Relaxed structures from a DFT study of these cases:
- W on In's site with added H near the interface of amorphous Al2O3 on amorphous In3GaZn2O8
- W on In's site near the interface of amorphous Al2O3 on amorphous In3GaZn2O8

They can include metastable forms and reference structures, such as a clean host or a free molecule. Learned potentials proposed many of the starting structures, and made any amorphous part.

A periodic cell (Al52Ga10In29O158WZn20, charge +3), relaxed in r2SCAN:
270
Lattice="11 0 0 0 11 0 0 0 26.1985" pbc="T T T"
O 0.345 10.131 0.216
In 8.307 3.503 0.313
O 7.514 9.456 0.269
In 2.527 3.766 0.603
O 5.578 7.106 0.622
Zn 3.547 0.398 0.767
Zn 6.87 0.197 0.858
O 9.24 5.192 1.003
Ga 5.731 5.224 1.059
In 3.502 7.451 1.09
In 9.38 9.165 1.109
O 5.963 3.184 1.183
O 1.352 7.78 1.213
O 3.849 5.209 1.431
In 0.083 6.092 1.403
Zn 0.024 2.541 1.577
O 9.165 2.281 1.747
O 3.26 9.718 1.715
O 3.285 2.076 1.945
Zn 1.325 9.766 1.954
O 1.03 4.047 2.299
O 5.801 0.129 2.509
O 0.83 0.867 2.533
O 9.367 7.545 2.454
O 8.784 10.582 2.585
Zn 8.431 5.755 2.665
In 5.306 2.161 2.832
O 6.504 5.614 2.804
O 3.974 7.289 3.164
Ga 10.283 0.218 3.427
Zn 4.093 5.208 3.409
Ga 2.294 1.583 3.466
Zn 8.804 2.802 3.537
In 4.303 9.541 3.503
O 0.501 6.568 3.644
O 0.164 9.526 3.626
O 7.126 1.991 4.021
O 9.387 4.567 4.04
Zn 2.267 7.165 4.132
Ga 10.145 7.809 4.136
In 7.234 10.724 4.188
O 3.449 0.384 4.322
O 4.665 3.559 4.282
In 0.594 4.489 4.326
O 6.114 8.951 4.264
O 10.024 1.572 4.613
In 6.38 6.916 4.559
O 1.733 2.618 4.898
O 2.626 5.375 4.851
O 8.509 7.196 5.088
O 2.872 8.754 5.102
Zn 1.137 9.607 5.307
O 8.765 10.238 5.65
In 6.283 2.901 5.693
O 6.795 5.036 5.745
O 10.844 8.204 5.949
O 6.191 0.461 6.012
Zn 4.213 0.496 6.088
In 3.155 3.876 6.088
In 8.911 5.096 6.06
O 0.043 4.875 6.346
O 5.268 7.082 6.411
In 9.178 1.134 6.471
Zn 1.215 1.617 6.533
O 4.465 2.366 6.672
O 8.14 3.014 6.795
O 1.485 10.672 6.85
In 3.748 8.267 6.913
In 8.838 8.485 6.859
Zn 0.356 6.628 7.029
Zn 5.855 5.531 7.373
O 10.714 1.683 7.695
O 2.082 2.988 7.712
O 9.361 6.542 7.707
O 4.306 10.097 7.804
O 1.851 7.812 7.938
In 6.399 10.82 8.006
O 4.238 4.786 8.187
O 7.29 8.902 8.214
Ga 0.988 9.573 8.195
O 8.303 0.643 8.354
In 3.947 2.68 8.731
O 10.236 9.276 8.82
O 5.899 1.761 8.935
In 7.773 2.798 8.895
O 6.904 4.901 9.037
In 0.387 3.103 9.06
Zn 8.757 5.62 9.27
O 9.484 3.867 9.678
O 3.159 1.157 9.937
Zn 1.971 7.605 9.9
O 1.822 9.692 9.892
In 3.91 10.236 9.945
In 9.367 0.14 10.026
In 5.104 5.202 10.114
O 4.959 7.402 10.157
In 6.777 8.391 10.151
Ga 10.074 8.129 10.333
O 1.829 3.86 10.402
O 5.967 10.326 10.375
O 10.83 1.484 10.495
O 0.298 6.817 10.546
O 8.457 7.17 10.545
Zn 1.458 0.567 10.687
O 7.962 1.652 10.849
O 4.622 3.283 10.767
Zn 5.961 1.631 10.933
O 2.844 6.856 11.42
O 9.809 9.586 11.495
Ga 2.975 2.88 11.605
In 9.291 2.795 11.9
In 1.283 5.334 11.873
O 3.776 9.432 12.029
O 5.295 5.793 12.252
Zn 8.393 6.24 12.312
W 4.451 7.347 12.264
O 2.161 1.352 12.352
O 10.825 3.941 12.481
O 6.109 8.341 12.477
O 7.989 4.469 12.567
O 5.33 1.196 12.693
Zn 5.573 10.309 12.735
O 2.841 4.215 12.865
O 10.074 1.305 13.326
Ga 9.974 9.131 13.306
O 8.738 7.713 13.439
Ga 0.88 1.485 13.646
In 2.441 9.598 13.585
O 0.673 8.422 13.676
O 3.798 7.472 13.924
O 0.754 5.741 13.95
Ga 5.92 2.03 14.192
Al 10.947 4.221 14.208
O 5.723 3.856 14.303
Al 7.556 4.189 14.279
Zn 3.924 4.502 14.329
O 7.747 2.368 14.391
In 7.118 8.33 14.596
O 6.321 10.253 14.591
O 1.333 10.979 14.599
O 0.943 2.904 14.785
Al 0.699 7.136 14.933
O 9.449 9.945 14.866
O 9.399 4.49 15.006
In 9.18 1.078 15.253
O 7.294 5.761 15.294
O 3.052 9.305 15.583
O 5.26 1.486 15.876
O 4.07 5.751 15.896
O 10.183 7.252 15.853
Al 3.677 7.61 15.935
Al 8.972 5.942 15.993
O 5.617 7.649 15.957
O 1.96 6.858 16.088
Al 6.144 10.963 16.214
O 3.026 3.504 16.291
Al 9.754 8.958 16.346
Al 1.86 10.48 16.29
Al 5.79 5.806 16.4
Al 1.251 2.633 16.566
O 8.068 8.438 16.614
O 10.402 2.045 16.723
Al 2.378 5.166 16.677
O 7.803 0.352 16.752
O 2.083 1.112 16.863
Al 4.557 2.809 16.924
O 0.31 9.676 16.928
O 0.63 4.33 17.014
O 5.767 4.129 17.192
O 5.487 9.803 17.367
Al 9.774 3.545 17.453
O 8.864 5.111 17.531
Al 6.544 8.248 17.514
O 8.043 2.823 17.847
O 3.83 7.748 17.849
O 6.612 6.383 17.966
Al 7.261 4.389 18.147
O 2.605 10.204 18.149
Al 7.897 1.158 18.34
O 4.221 1.984 18.424
O 2.529 5.316 18.424
Al 4.112 9.391 18.388
Al 2.542 1.103 18.701
O 1.421 2.572 18.739
Al 0.832 9.597 18.677
Al 2.709 6.953 18.973
Al 1.113 4.373 19.106
O 6.466 0.548 19.189
O 10.191 3.478 19.23
O 1.321 7.98 19.168
O 9.33 0.837 19.347
O 6.82 8.532 19.256
O 10.145 9.081 19.27
O 0.827 0.203 19.529
Al 10.885 1.824 19.521
O 0.025 5.734 19.494
Al 7.204 6.794 19.705
Al 5.063 1.512 19.95
O 7.496 4.721 19.887
Al 10.655 7.429 19.937
Al 9.423 5.032 20.032
O 8.912 6.803 20.054
O 4.526 9.345 20.157
Al 6.375 9.969 20.337
Al 9.456 10.325 20.283
O 3.357 0.844 20.375
O 3.445 6.77 20.548
O 5.883 2.825 20.938
O 1.858 4.29 20.872
O 5.924 6.382 20.876
O 7.964 10.196 21.117
O 0.444 1.899 21.251
Al 6.092 4.631 21.322
Al 4.821 7.75 21.323
O 5.544 0.348 21.419
Al 0.945 0.188 21.464
Al 3.776 10.461 21.516
Al 2.945 5.482 21.636
O 0.14 7.428 21.648
O 2.06 9.82 21.555
O 9.765 4.667 21.739
O 10.411 10.391 21.739
O 6.168 8.764 21.975
Al 1.382 3.084 22.079
O 4.355 4.557 22.206
Al 6.422 1.691 22.273
Al 1.692 8.155 22.414
Al 0.145 5.765 22.573
O 3.624 8.292 22.59
O 8.114 2.144 22.698
Al 7.563 9.499 22.691
O 7.148 4.775 22.822
O 1.923 6.318 22.792
Al 8.705 3.871 22.913
O 2.771 2.38 22.97
O 0.697 4.065 23.309
O 3.944 10.892 23.34
O 0.977 0.42 23.441
Al 10.468 9.997 23.449
Al 4.12 3.384 23.52
O 9.002 8.863 23.503
O 5.562 2.354 23.695
O 7.019 10.979 23.654
Al 2.612 0.862 23.892
O 0.747 8.802 23.892
O 10.137 5.95 24.01
O 5.019 6.418 24.058
Al 8.338 1.223 24.248
Al 6.554 5.711 24.235
Al 4.118 7.863 24.215
Al 5.364 10.746 24.399
Al 9.302 7.371 24.497
O 9.789 0.29 24.582
O 9.278 3.5 24.562
O 7.581 7.057 24.844
O 5.357 9.042 24.841
Al 10.971 4.105 24.9
O 3.989 3.384 25.3
Al 0.459 0.715 25.37
O 2.798 8.024 25.361
O 2.283 0.752 25.577
Al 5.665 2.583 25.614
O 6.559 4.549 25.578
O 7.427 1.749 25.677
Al 1.011 8.446 25.661
O 0.351 2.467 25.824
Al 6.545 8.155 25.822
O 5.156 0.741 25.865
O 10.25 7.823 25.911
O 1.036 5.041 25.987

A periodic cell (Al52Ga10In29O158WZn20, charge +3), relaxed in r2SCAN:
270
Lattice="11 0 0 0 11 0 0 0 26.1985" pbc="T T T"
O 0.343 10.114 0.204
In 8.306 3.499 0.309
O 7.515 9.447 0.252
In 2.523 3.752 0.602
O 5.583 7.094 0.625
Zn 3.553 0.375 0.759
Zn 6.894 0.19 0.869
O 9.211 5.196 1.012
Ga 5.725 5.209 1.06
In 3.499 7.437 1.082
In 9.373 9.15 1.103
O 5.954 3.172 1.185
O 1.346 7.763 1.206
O 3.841 5.201 1.417
In 0.065 6.08 1.391
Zn 0.025 2.515 1.564
O 9.167 2.266 1.732
O 3.254 9.705 1.712
O 3.28 2.056 1.933
Zn 1.317 9.74 1.947
O 1.016 4.024 2.287
O 5.804 0.093 2.507
O 0.825 0.834 2.509
O 9.318 7.545 2.459
O 8.759 10.579 2.56
Zn 8.396 5.754 2.673
In 5.297 2.131 2.83
O 6.467 5.602 2.829
O 3.962 7.278 3.155
Ga 10.266 0.201 3.401
Ga 2.289 1.536 3.442
Zn 4.112 5.212 3.394
Zn 8.792 2.792 3.52
In 4.298 9.525 3.5
O 0.47 6.553 3.616
O 0.137 9.509 3.603
O 7.115 1.987 3.994
O 9.352 4.559 4.033
Zn 2.242 7.143 4.104
Ga 10.113 7.791 4.13
In 7.227 10.707 4.192
O 3.495 0.4 4.314
O 4.661 3.546 4.265
In 0.557 4.474 4.3
O 6.077 8.943 4.35
O 10.011 1.554 4.582
In 6.356 6.889 4.608
O 2.597 5.343 4.807
O 1.694 2.56 4.868
O 8.477 7.167 5.103
O 2.833 8.748 5.057
Zn 1.095 9.583 5.296
O 8.772 10.209 5.634
In 6.312 2.871 5.705
O 6.77 5.008 5.823
In 3.14 3.774 5.944
O 10.821 8.175 5.921
O 6.235 0.51 6.007
Zn 4.24 0.484 6.099
In 8.899 5.076 6.069
O 0.031 4.856 6.314
O 5.161 6.969 6.4
In 9.215 1.104 6.453
Zn 1.239 1.586 6.549
O 4.477 2.385 6.675
O 8.2 2.993 6.764
O 1.457 10.64 6.839
In 3.738 8.28 6.86
In 8.831 8.467 6.871
Zn 0.363 6.604 6.999
Zn 5.793 5.484 7.449
O 10.735 1.675 7.698
O 2.111 3.014 7.677
O 9.392 6.531 7.706
O 4.324 10.113 7.693
O 1.847 7.785 7.89
In 6.42 10.848 7.999
O 7.261 8.883 8.203
Ga 0.998 9.542 8.199
O 8.35 0.614 8.334
O 4.315 4.802 8.498
In 3.946 2.664 8.745
O 10.239 9.253 8.813
O 5.96 1.846 8.864
In 7.86 2.777 8.865
In 0.444 3.069 9.067
O 7.019 4.868 9.057
Zn 8.843 5.616 9.286
O 9.56 3.852 9.69
O 3.199 1.029 9.825
Zn 1.998 7.533 9.836
O 1.832 9.619 9.887
In 3.962 10.097 9.88
In 9.42 0.129 10.011
O 4.741 7.99 10.158
In 6.795 8.502 10.192
In 5.348 4.898 10.299
Ga 10.092 8.11 10.328
O 6.034 10.476 10.261
O 1.892 3.789 10.418
O 10.901 1.444 10.496
O 0.306 6.777 10.515
O 8.441 7.192 10.526
Zn 1.537 0.523 10.65
O 8.021 1.637 10.822
Zn 6.019 1.474 10.892
O 4.665 3.062 10.87
O 2.864 6.828 11.398
O 9.817 9.566 11.489
Ga 3 2.845 11.674
In 1.315 5.312 11.848
In 9.319 2.805 11.87
O 5.51 6.039 11.994
W 4.434 7.497 12.139
O 3.76 9.502 12.099
Zn 8.316 6.26 12.277
O 2.183 1.312 12.362
O 6.155 8.487 12.437
O 10.875 3.911 12.469
O 7.992 4.464 12.531
O 5.388 1.193 12.728
O 2.916 4.256 12.843
Zn 5.548 10.34 12.869
O 10.062 1.319 13.32
Ga 9.961 9.118 13.297
O 8.734 7.693 13.442
Ga 0.866 1.491 13.627
In 2.401 9.645 13.601
O 0.669 8.429 13.663
O 3.878 7.488 13.844
O 0.781 5.744 13.921
Ga 5.941 2.067 14.206
O 5.738 3.897 14.241
Al 10.965 4.232 14.19
Al 7.579 4.212 14.259
O 7.76 2.403 14.438
Zn 3.929 4.522 14.357
O 1.295 0.004 14.628
In 7.121 8.338 14.588
O 6.343 10.258 14.663
O 0.967 2.916 14.765
Al 0.708 7.137 14.907
O 9.446 9.944 14.855
O 9.412 4.531 14.96
In 9.182 1.079 15.253
O 7.3 5.777 15.282
O 3.046 9.315 15.575
O 10.202 7.262 15.84
O 5.281 1.515 15.892
O 4.082 5.773 15.893
Al 3.69 7.627 15.919
Al 8.981 5.962 15.972
O 5.624 7.667 15.959
O 1.974 6.867 16.059
O 3.043 3.523 16.277
Al 9.763 8.963 16.339
Al 1.859 10.493 16.304
Al 6.16 10.991 16.258
Al 5.803 5.825 16.394
Al 1.258 2.642 16.547
O 8.084 8.43 16.615
O 10.413 2.062 16.706
Al 2.381 5.182 16.671
O 7.828 0.358 16.776
O 2.1 1.129 16.866
Al 4.565 2.827 16.933
O 0.309 9.689 16.935
O 0.643 4.338 17.001
O 5.779 4.144 17.176
O 5.493 9.815 17.387
Al 9.783 3.551 17.454
O 8.873 5.115 17.503
Al 6.557 8.261 17.514
O 3.828 7.758 17.841
O 8.053 2.834 17.855
O 6.622 6.392 17.962
Al 7.273 4.404 18.135
O 2.607 10.214 18.146
Al 7.912 1.173 18.356
O 4.227 2.007 18.433
O 2.533 5.325 18.417
Al 4.112 9.396 18.391
Al 2.549 1.117 18.704
O 1.428 2.581 18.745
Al 0.833 9.604 18.682
Al 2.715 6.961 18.97
Al 1.122 4.379 19.106
O 6.474 0.56 19.189
O 10.201 3.485 19.227
O 1.327 7.987 19.165
O 6.83 8.537 19.259
O 10.15 9.087 19.277
O 9.342 0.848 19.36
O 0.835 0.21 19.533
Al 10.896 1.832 19.529
O 0.031 5.739 19.489
Al 7.212 6.798 19.704
O 7.504 4.73 19.878
Al 10.661 7.434 19.936
Al 5.071 1.52 19.952
Al 9.431 5.035 20.035
O 8.919 6.806 20.055
O 4.529 9.348 20.158
Al 6.38 9.974 20.336
Al 9.461 10.33 20.287
O 3.367 0.848 20.372
O 3.451 6.771 20.544
O 5.894 2.83 20.939
O 1.866 4.294 20.87
O 5.93 6.385 20.875
O 7.968 10.2 21.118
O 0.45 1.901 21.257
Al 6.099 4.635 21.321
Al 4.825 7.752 21.321
O 5.551 0.352 21.417
Al 0.949 0.188 21.472
Al 3.783 10.466 21.514
Al 2.952 5.486 21.636
O 0.15 7.427 21.645
O 2.068 9.822 21.554
O 9.773 4.661 21.736
O 10.416 10.389 21.741
O 6.17 8.766 21.973
Al 1.393 3.086 22.077
O 4.36 4.557 22.204
Al 6.427 1.694 22.275
Al 1.698 8.154 22.412
Al 0.15 5.764 22.573
O 3.627 8.285 22.589
O 8.12 2.142 22.701
Al 7.565 9.498 22.69
O 7.155 4.773 22.822
O 1.929 6.316 22.792
Al 8.713 3.871 22.916
O 2.78 2.377 22.966
O 0.706 4.064 23.307
O 3.953 10.89 23.337
O 0.985 0.417 23.439
Al 10.466 9.986 23.447
Al 4.125 3.385 23.52
O 9.002 8.856 23.499
O 5.567 2.356 23.695
O 7.021 10.974 23.656
Al 2.621 0.86 23.89
O 0.747 8.796 23.889
O 10.129 5.947 23.997
O 5.015 6.404 24.064
Al 8.341 1.216 24.249
Al 6.553 5.702 24.237
Al 4.116 7.851 24.214
Al 5.369 10.735 24.402
Al 9.296 7.363 24.492
O 9.793 0.283 24.576
O 9.286 3.493 24.563
O 7.577 7.049 24.841
O 5.353 9.03 24.84
Al 10.981 4.079 24.896
O 3.986 3.372 25.299
Al 0.467 0.697 25.361
O 2.795 8.012 25.357
O 2.289 0.732 25.573
Al 5.663 2.571 25.616
O 6.557 4.538 25.578
O 7.43 1.742 25.677
Al 1.008 8.433 25.656
O 0.365 2.449 25.813
Al 6.543 8.144 25.821
O 5.162 0.732 25.865
O 10.246 7.806 25.909
O 1.027 5.028 25.984

A periodic cell (Al52Ga10In29O158WZn20, charge +3), relaxed in r2SCAN:
270
Lattice="11 0 0 0 11 0 0 0 26.1985" pbc="T T T"
O 0.326 10.074 0.219
O 7.531 9.474 0.261
In 8.255 3.517 0.374
In 2.555 3.775 0.617
O 5.556 7.151 0.618
Zn 6.892 0.229 0.79
Zn 3.581 0.355 0.766
O 9.221 5.184 1.019
Ga 5.737 5.27 1.04
In 3.487 7.462 1.104
In 9.394 9.123 1.071
O 5.982 3.215 1.15
O 1.335 7.743 1.179
O 3.859 5.226 1.424
In 0.08 6.058 1.396
Zn 0.06 2.498 1.585
O 9.203 2.245 1.703
O 3.28 9.686 1.736
O 3.303 2.065 1.907
Zn 1.346 9.714 1.944
O 1.05 4.028 2.281
O 5.827 0.127 2.445
O 9.438 7.515 2.425
O 0.867 0.841 2.507
O 8.85 10.531 2.578
Zn 8.441 5.759 2.695
In 5.335 2.15 2.775
O 6.51 5.633 2.784
O 3.975 7.277 3.179
Ga 10.345 0.17 3.416
Ga 2.322 1.579 3.437
Zn 4.127 5.198 3.408
Zn 8.884 2.782 3.501
In 4.306 9.496 3.548
O 0.234 9.495 3.627
O 0.571 6.557 3.651
O 7.181 2.02 3.906
O 9.435 4.549 4.021
Ga 10.199 7.783 4.12
In 7.274 10.729 4.094
O 4.677 3.52 4.231
O 6.158 8.956 4.235
O 3.444 0.358 4.286
In 0.641 4.482 4.316
Zn 2.327 7.15 4.252
O 10.058 1.526 4.586
In 6.4 6.92 4.562
O 1.763 2.603 4.879
O 2.667 5.33 4.854
O 8.541 7.166 5.042
O 2.977 8.722 5.221
Zn 1.225 9.545 5.31
In 6.324 2.906 5.589
O 6.828 5.015 5.71
O 8.713 10.218 5.678
O 6.231 0.557 5.843
O 10.854 8.179 5.923
Zn 4.219 0.565 6.018
In 8.943 5.06 6.04
In 3.163 3.855 6.121
O 0.082 4.848 6.333
In 9.197 1.109 6.439
O 5.291 7.038 6.382
Zn 1.21 1.583 6.489
O 4.546 2.408 6.67
O 8.132 2.972 6.772
In 8.87 8.439 6.838
O 1.367 10.659 6.839
Zn 0.399 6.597 7.01
In 3.871 8.273 7.1
Zn 5.847 5.474 7.335
O 10.69 1.797 7.604
O 4.353 10.329 7.62
O 2.13 2.868 7.72
O 9.353 6.486 7.671
In 6.475 10.834 7.764
O 1.812 7.764 7.865
O 7.209 8.891 8.091
O 4.196 4.754 8.171
Ga 0.959 9.484 8.152
O 8.335 0.606 8.353
In 3.979 2.596 8.725
O 10.218 9.197 8.8
In 7.75 2.746 8.857
O 5.895 1.599 8.954
O 6.846 4.841 8.999
In 0.394 3.034 9.065
Zn 8.695 5.579 9.232
O 4.364 8.097 9.299
O 9.458 3.829 9.678
Zn 2.287 7.552 9.797
O 1.875 9.708 9.779
In 3.998 10.207 9.758
In 6.548 8.193 9.888
In 9.328 0.067 10.069
O 3.243 1.133 10.119
In 4.961 5.154 10.096
Ga 10.178 8.045 10.321
O 10.837 1.402 10.444
O 1.889 3.65 10.403
O 8.482 7.206 10.401
Zn 1.432 0.429 10.626
O 0.582 6.894 10.6
O 5.937 10.073 10.717
O 4.681 3.238 10.763
O 7.946 1.627 10.857
Zn 5.976 1.677 10.962
O 3.3 6.356 11.148
O 5.851 6.639 11.303
O 9.897 9.537 11.474
Ga 3.048 2.604 11.592
In 9.237 2.897 11.828
In 1.431 5.209 11.801
O 3.396 9.103 11.967
Zn 7.976 6.344 12.124
W 4.325 7.546 12.288
O 2.088 1.023 12.432
O 10.851 3.939 12.407
O 7.908 4.513 12.506
O 5.227 1.242 12.708
Zn 5.876 10.431 12.705
O 2.869 3.949 12.851
O 5.782 8.418 12.973
O 9.956 1.373 13.286
O 8.562 7.74 13.331
Ga 9.895 9.053 13.272
In 2.236 9.853 13.531
Ga 0.75 1.494 13.626
O 0.635 8.447 13.645
O 3.663 6.995 13.791
O 0.877 5.724 13.891
Al 10.95 4.261 14.126
Ga 5.847 2.124 14.19
O 5.657 3.962 14.205
Al 7.523 4.247 14.225
O 7.669 2.438 14.421
Zn 3.789 4.444 14.399
O 6.45 10.412 14.592
O 1.114 0.039 14.72
O 0.918 2.928 14.729
In 7.135 8.419 14.68
O 9.392 9.917 14.832
O 9.393 4.552 14.889
Al 0.714 7.136 14.861
In 9.102 1.085 15.218
O 7.266 5.78 15.283
O 2.991 9.29 15.448
O 10.158 7.262 15.743
O 5.219 1.545 15.875
Al 8.961 5.943 15.928
O 5.566 7.678 15.95
O 4.022 5.774 15.968
Al 3.624 7.62 15.992
O 1.909 6.885 16.099
Al 6.138 0.043 16.227
O 3.003 3.528 16.255
Al 9.755 8.955 16.317
Al 1.825 10.487 16.31
Al 5.76 5.827 16.381
Al 1.211 2.637 16.507
O 10.37 2.067 16.664
Al 2.326 5.187 16.693
O 8.068 8.449 16.651
O 7.798 0.385 16.772
O 2.074 1.139 16.863
Al 4.527 2.846 16.941
O 0.289 9.659 16.941
O 0.617 4.333 16.982
O 5.757 4.146 17.161
O 5.46 9.835 17.333
Al 9.76 3.548 17.439
O 8.854 5.116 17.468
Al 6.515 8.264 17.516
O 8.031 2.846 17.852
O 6.588 6.403 17.949
O 3.793 7.787 17.861
Al 7.25 4.417 18.116
O 2.587 10.213 18.109
Al 7.889 1.188 18.356
O 4.202 2.03 18.44
O 2.501 5.332 18.436
Al 4.103 9.429 18.394
Al 2.523 1.139 18.702
Al 0.809 9.608 18.687
O 1.406 2.595 18.754
Al 2.687 6.969 18.994
Al 1.089 4.386 19.121
O 6.442 0.571 19.168
O 10.185 3.495 19.205
O 1.308 8.002 19.184
O 9.327 0.862 19.348
O 6.779 8.549 19.253
O 10.129 9.099 19.279
O 0 5.761 19.446
O 0.824 0.221 19.521
Al 10.877 1.845 19.531
Al 7.182 6.805 19.697
O 7.483 4.754 19.855
Al 10.632 7.445 19.932
Al 5.059 1.546 19.965
Al 9.406 5.049 19.996
O 8.892 6.822 20.037
O 4.505 9.369 20.154
Al 6.353 9.995 20.332
Al 9.443 10.348 20.28
O 3.342 0.865 20.366
O 3.424 6.785 20.565
O 1.824 4.319 20.892
O 5.908 6.399 20.876
O 5.894 2.845 20.951
O 7.945 10.225 21.095
O 0.435 1.909 21.254
Al 6.096 4.644 21.329
Al 4.81 7.765 21.338
O 5.538 0.379 21.399
Al 0.937 0.199 21.469
O 2.05 9.83 21.539
Al 3.765 10.488 21.503
O 0.121 7.435 21.639
O 9.805 4.648 21.665
Al 2.921 5.503 21.661
O 10.396 10.412 21.733
O 6.148 8.803 21.974
Al 1.355 3.1 22.088
O 4.34 4.576 22.206
Al 6.473 1.692 22.296
Al 1.672 8.166 22.405
Al 0.093 5.767 22.558
O 3.597 8.301 22.591
O 8.141 2.263 22.68
Al 7.537 9.572 22.687
O 7.157 4.843 22.822
O 1.872 6.319 22.813
O 2.745 2.404 22.989
Al 8.766 4.033 22.962
O 0.638 4.058 23.327
O 3.948 10.918 23.308
O 0.982 0.425 23.428
Al 10.434 10.01 23.439
Al 4.114 3.396 23.511
O 8.965 8.901 23.491
O 7.011 0.082 23.593
O 5.561 2.386 23.685
O 9.853 5.892 23.836
Al 2.614 0.863 23.887
O 0.721 8.813 23.874
O 4.987 6.452 24.046
Al 6.527 5.763 24.225
Al 4.109 7.91 24.218
Al 8.479 1.451 24.258
Al 9.233 7.379 24.443
Al 5.378 10.803 24.361
O 9.803 0.318 24.582
O 9.306 3.356 24.589
O 7.53 7.111 24.845
O 5.352 9.098 24.827
Al 0.025 3.894 24.946
O 3.983 3.397 25.292
Al 0.49 0.628 25.375
O 2.787 8.039 25.358
O 2.307 0.628 25.564
Al 5.664 2.602 25.587
O 6.562 4.599 25.562
Al 0.997 8.412 25.633
O 7.426 1.783 25.663
O 5.156 0.771 25.84
O 0.436 2.366 25.841
O 10.244 7.763 25.837
Al 6.52 8.206 25.825
O 0.991 4.977 25.966
